Relaxed crystal structures

BaTl2 (P63/mmc), relaxed in r2SCAN:
{"group": "P6_3/mmc", "cell": {"a": 5.287, "c": 8.578}, "sites": [["Ba", "2b", 0, 0, 0.25], ["Tl", "4f", "1/3", "2/3", 0.0463]]}

BaMgPb (P4/nmm), relaxed in r2SCAN:
{"group": "P4/nmm", "origin": 2, "cell": {"a": 4.987, "c": 8.245}, "sites": [["Mg", "2a", 0.75, 0.25, 0], ["Ba", "2c", 0.25, 0.25, 0.6705], ["Pb", "2c", 0.25, 0.25, 0.2154]]}

BaCaPb (P4/nmm), relaxed in r2SCAN:
{"group": "P4/nmm", "origin": 2, "cell": {"a": 5.313, "c": 8.452}, "sites": [["Ca", "2a", 0.75, 0.25, 0], ["Ba", "2c", 0.25, 0.25, 0.6445], ["Pb", "2c", 0.25, 0.25, 0.2252]]}

Ba2CaMgPb2 (P-4m2), relaxed in r2SCAN:
{"group": "P-4m2", "cell": {"a": 5.129, "c": 8.403}, "sites": [["Mg", "1a", 0, 0, 0], ["Ca", "1b", 0.5, 0.5, 0], ["Ba", "2g", 0, 0.5, 0.658], ["Pb", "2g", 0, 0.5, 0.224]]}

BaHgPb (P63/mmc), relaxed in r2SCAN:
{"group": "P6_3/mmc", "cell": {"a": 5.063, "c": 9.635}, "sites": [["Ba", "2a", 0, 0, 0], ["Hg", "2d", "1/3", "2/3", 0.75], ["Pb", "2c", "1/3", "2/3", 0.25]]}

Ba2Pb (P4/nmm), relaxed in PBE:
{"group": "P4/nmm", "origin": 2, "cell": {"a": 5.573, "c": 9.099}, "sites": [["Ba", "2a", 0.75, 0.25, 0], ["Ba", "2c", 0.25, 0.25, 0.6288], ["Pb", "2c", 0.25, 0.25, 0.2495]]}

LiBa2YPb2 (P-4m2), relaxed in PBE:
{"group": "P-4m2", "cell": {"a": 5.106, "c": 8.336}, "sites": [["Li", "1a", 0, 0, 0], ["Y", "1b", 0.5, 0.5, 0], ["Ba", "2g", 0, 0.5, 0.6593], ["Pb", "2g", 0, 0.5, 0.2154]]}

LiBa2ScPb2 (P-4m2), relaxed in r2SCAN:
{"group": "P-4m2", "cell": {"a": 5.024, "c": 8.054}, "sites": [["Li", "1a", 0, 0, 0], ["Sc", "1b", 0.5, 0.5, 0], ["Ba", "2g", 0, 0.5, 0.665], ["Pb", "2g", 0, 0.5, 0.2012]]}

BaCaPb (P63/mmc), relaxed in PBE:
{"group": "P6_3/mmc", "cell": {"a": 5.636, "c": 8.462}, "sites": [["Ba", "2a", 0, 0, 0], ["Ca", "2d", "1/3", "2/3", 0.75], ["Pb", "2c", "1/3", "2/3", 0.25]]}

LiBa2LaPb2 (P-4m2), relaxed in PBE:
{"group": "P-4m2", "cell": {"a": 5.191, "c": 8.484}, "sites": [["Li", "1a", 0, 0, 0], ["La", "1b", 0.5, 0.5, 0], ["Ba", "2g", 0, 0.5, 0.6555], ["Pb", "2g", 0, 0.5, 0.227]]}

Ba2YAuPb2 (P-4m2), relaxed in PBE:
{"group": "P-4m2", "cell": {"a": 4.944, "c": 8.57}, "sites": [["Au", "1a", 0, 0, 0], ["Y", "1b", 0.5, 0.5, 0], ["Ba", "2g", 0, 0.5, 0.6719], ["Pb", "2g", 0, 0.5, 0.223]]}

LiBa2LaPb2 (P-4m2), relaxed in r2SCAN:
{"group": "P-4m2", "cell": {"a": 5.192, "c": 8.408}, "sites": [["Li", "1a", 0, 0, 0], ["La", "1b", 0.5, 0.5, 0], ["Ba", "2g", 0, 0.5, 0.6548], ["Pb", "2g", 0, 0.5, 0.2257]]}
